Relaxed point defects in CaY3Ge3 (R3c)

Each is one defect in a periodic cell, named by the atoms that it adds and removes. Nearby atoms may have rearranged, and its site needn't be the most stable one. Unless it was free, the lattice is the bulk crystal's, which may come from another functional.

One Ca vacancy (Ca7Ge24Y24), relaxed in r2SCAN:
55
Lattice="6.2652 10.8516 0 -12.5303 0 0 25.0607 14.4688 10.3316" pbc="T T T"
Ge 0.795 4.84 0.701
Ge -2.471 7.743 0.701
Ge 1.676 9.12 0.701
Y 3.173 2.807 0.977
Y -5.421 6.7 0.977
Y 2.248 12.196 0.977
Ge -3.828 4.071 1.979
Ge 4.654 5.501 1.979
Ge -0.825 12.132 1.979
Y 4.23 8.84 2.149
Y 9.025 10.094 2.149
Y 5.541 13.62 2.149
Ca 0 7.234 2.295
Ge 7.059 8.393 3.368
Ge 3.74 11.393 3.368
Ge 7.997 12.768 3.368
Y 2.251 4.983 3.533
Y -3.075 6.41 3.533
Y 0.824 10.31 3.533
Ca 12.53 14.469 3.626
Ge 2.468 7.767 4.454
Ge 10.835 9.106 4.454
Ge 5.492 15.682 4.454
Ca 6.265 10.852 4.917
Y 10.327 12.16 4.857
Y 15.632 13.715 4.857
Y 11.633 17.531 4.857
Ge 13.348 12.108 5.841
Ge 10.076 14.941 5.841
Ge 14.166 16.358 5.841
Y 15.694 10.031 6.141
Y 7.106 13.948 6.141
Ca 18.796 18.086 6.1
Y 14.791 19.427 6.141
Ge 8.739 11.312 7.163
Ge 17.16 12.763 7.163
Ge 11.692 19.331 7.163
Ca 12.53 14.469 7.494
Y 16.525 15.841 7.46
Y 21.875 17.242 7.46
Y 17.986 21.175 7.46
Ge 19.571 15.724 8.439
Ge 16.362 18.595 8.439
Ge 20.453 19.939 8.439
Y 14.795 12.23 8.714
Y 9.459 13.627 8.714
Y 13.337 17.549 8.714
Ca 25.061 21.703 8.781
Ge 14.801 15.01 9.728
Ge 23.456 16.164 9.728
Ge 18.129 23.083 9.728
Ca 18.796 18.086 10.063
Y 22.82 19.441 10.071
Y 28.14 20.894 10.071
Y 24.222 24.775 10.071

One Y vacancy (Ca8Ge24Y23), relaxed in r2SCAN:
55
Lattice="6.2652 10.8516 0 -12.5303 0 0 25.0607 14.4688 10.3316" pbc="T T T"
Ge -2.338 7.783 0.606
Ge 0.783 4.839 0.703
Ge 1.675 9.199 0.748
Y -9.365 2.769 0.948
Y -5.448 6.713 0.916
Ca 6.392 10.898 0.911
Y 2.252 12.285 1.025
Ge -3.829 4.247 1.788
Ge 4.677 5.447 1.956
Ge -0.776 12.222 2.09
Ca 0.046 7.22 2.294
Y 4.019 8.574 2.251
Y 9.347 9.989 2.266
Y 5.242 14.017 2.448
Ge 7.006 8.548 3.191
Ge 7.758 12.713 3.197
Y 2.301 4.941 3.499
Y 9.437 6.46 3.536
Y 0.788 10.267 3.539
Ca 12.917 14.434 3.748
Ge 3.403 11.734 3.82
Ge 2.4 7.645 4.492
Ge 5.58 15.945 4.535
Ge 10.898 9.214 4.611
Y 10.115 12.275 4.721
Y 11.662 17.564 4.799
Ca 6.224 10.783 4.863
Ge 14.062 12.203 5.752
Ge 10.146 14.921 5.835
Ge 14.094 16.549 5.844
Y 7.069 13.974 6.044
Y 8.512 8.648 6.161
Y 3.162 9.737 6.188
Ge 16.662 12.68 6.234
Ca 18.791 18.155 6.27
Ge 8.626 11.4 7.093
Y 16.469 15.737 7.179
Ge 11.78 19.351 7.165
Y 11.748 10.388 7.37
Ca 12.611 14.483 7.439
Y 21.88 17.153 7.457
Ge 19.535 15.666 8.385
Ge 16.365 18.539 8.386
Ge 20.393 19.932 8.461
Y 21.961 13.651 8.721
Y 13.383 17.557 8.72
Ca 25.038 21.809 8.73
Y 21.13 23.01 8.722
Ge 15.077 14.928 9.605
Ge 18.062 23.015 9.613
Ge 23.415 16.314 9.782
Y 22.874 19.475 9.938
Y 28.157 20.821 9.989
Ca 18.762 18.082 10.081
Y 24.247 24.953 10.19

One Ge vacancy (Ca8Ge23Y24), relaxed in r2SCAN:
55
Lattice="6.2652 10.8516 0 -12.5303 0 0 25.0607 14.4688 10.3316" pbc="T T T"
Ge 0.823 4.925 0.627
Ge -2.429 7.711 0.679
Ge 1.676 9.198 0.757
Y -4.113 1.379 0.889
Y -5.44 6.693 0.949
Y 3.141 2.788 0.984
Ca 6.364 10.841 0.958
Ge 4.62 5.471 1.938
Ge -3.773 4.028 2.026
Ge -0.852 12.107 1.971
Y -0.766 3.23 2.196
Y 4.065 8.446 2.167
Ca 0.001 7.221 2.291
Y 9.355 9.998 2.266
Ge 6.992 8.546 3.227
Ge 7.798 12.679 3.244
Y 0.699 10.253 3.54
Y 2.286 5.027 3.561
Y 9.441 6.43 3.551
Ca 12.512 14.454 3.599
Ge 2.488 7.828 4.505
Ge 5.498 15.791 4.537
Ge 10.861 9.076 4.57
Y 10.184 12.218 4.824
Y 15.626 13.781 4.871
Y 11.71 17.576 4.867
Ca 6.262 10.814 4.973
Ge 13.431 12.09 5.749
Ge 10.095 14.953 5.835
Ge 14.175 16.325 5.834
Y 7.072 13.962 6.123
Ca 18.836 18.105 6.198
Y 14.783 19.432 6.155
Y 15.642 9.985 6.287
Ge 8.677 11.334 7.133
Ge 17.157 12.657 7.054
Ge 11.706 19.334 7.175
Y 11.711 10.349 7.384
Ca 12.548 14.433 7.436
Y 16.556 15.865 7.424
Y 21.908 17.214 7.477
Ge 19.589 15.746 8.437
Ge 16.358 18.57 8.409
Ge 20.378 19.931 8.471
Y 14.813 12.232 8.733
Y 9.455 13.623 8.726
Y 13.344 17.537 8.72
Ca 25.061 21.696 8.79
Ge 15.002 14.962 9.691
Ge 18.035 22.972 9.679
Ge 23.413 16.301 9.818
Y 22.763 19.456 10.003
Y 15.637 20.86 9.952
Y 24.224 24.799 10.003
Ca 18.729 18.089 10.076
